Relaxed structures from a DFT study of these cases:
- bulk tetragonal (P4mm) PbTiO3; stress-free
- bulk CsCl-type RhAl; stress-free
- a shorted capacitor of tetragonal (P4mm) PbTiO3 (001) between Rh-ended RhAl(001) electrodes; 17 cation planes thick, ending in PbO, CsCl-type RhAl strained to fit the film, abrupt single-domain model

They can include metastable forms, forms that only their symmetry keeps from distorting, and reference structures, such as a clean host or a free molecule. Many lattices were held, and may come from another functional. Learned potentials proposed many of the starting structures, and made any amorphous part.

A periodic stack of film and electrode (6 Al, 25 O, 9 Pb, 8 Rh and 8 Ti atoms), relaxed in r2SCAN+rVV10 with its third lattice vector free:
56
Lattice="3.8785 0 0 0 3.8785 0 0 0 48.247" pbc="T T T"
Pb 0 0 0.04
O 1.939 0 1.61
O 0 1.939 1.61
Ti 1.939 1.939 1.917
O 1.939 1.939 3.693
Pb 0 0 4.153
O 1.939 0 5.761
O 0 1.939 5.761
Ti 1.939 1.939 6.092
O 1.939 1.939 7.865
Pb 0 0 8.322
O 1.939 0 9.932
O 0 1.939 9.932
Ti 1.939 1.939 10.264
O 1.939 1.939 12.037
Pb 0 0 12.491
O 1.939 0 14.098
O 0 1.939 14.098
Ti 1.939 1.939 14.428
O 1.939 1.939 16.202
Pb 0 0 16.655
O 1.939 0 18.263
O 0 1.939 18.263
Ti 1.939 1.939 18.594
O 1.939 1.939 20.368
Pb 0 0 20.823
O 1.939 0 22.432
O 0 1.939 22.432
Ti 1.939 1.939 22.763
O 1.939 1.939 24.535
Pb 0 0 24.986
O 1.939 0 26.592
O 0 1.939 26.592
Ti 1.939 1.939 26.922
O 1.939 1.939 28.695
Pb 0 0 29.153
O 1.939 0 30.76
O 0 1.939 30.76
Ti 1.939 1.939 31.099
O 1.939 1.939 32.887
Pb 0 0 33.327
Rh 1.939 1.939 35.876
Rh 0 0 35.96
Al 1.939 0 37.514
Al 0 1.939 37.514
Rh 0 0 39.208
Rh 1.939 1.939 39.238
Al 1.939 0 40.854
Al 0 1.939 40.854
Rh 0 0 42.487
Rh 1.939 1.939 42.528
Al 1.939 0 44.146
Al 0 1.939 44.146
Rh 0 0 45.616
Rh 1.939 1.939 45.806
O 1.939 1.939 47.761
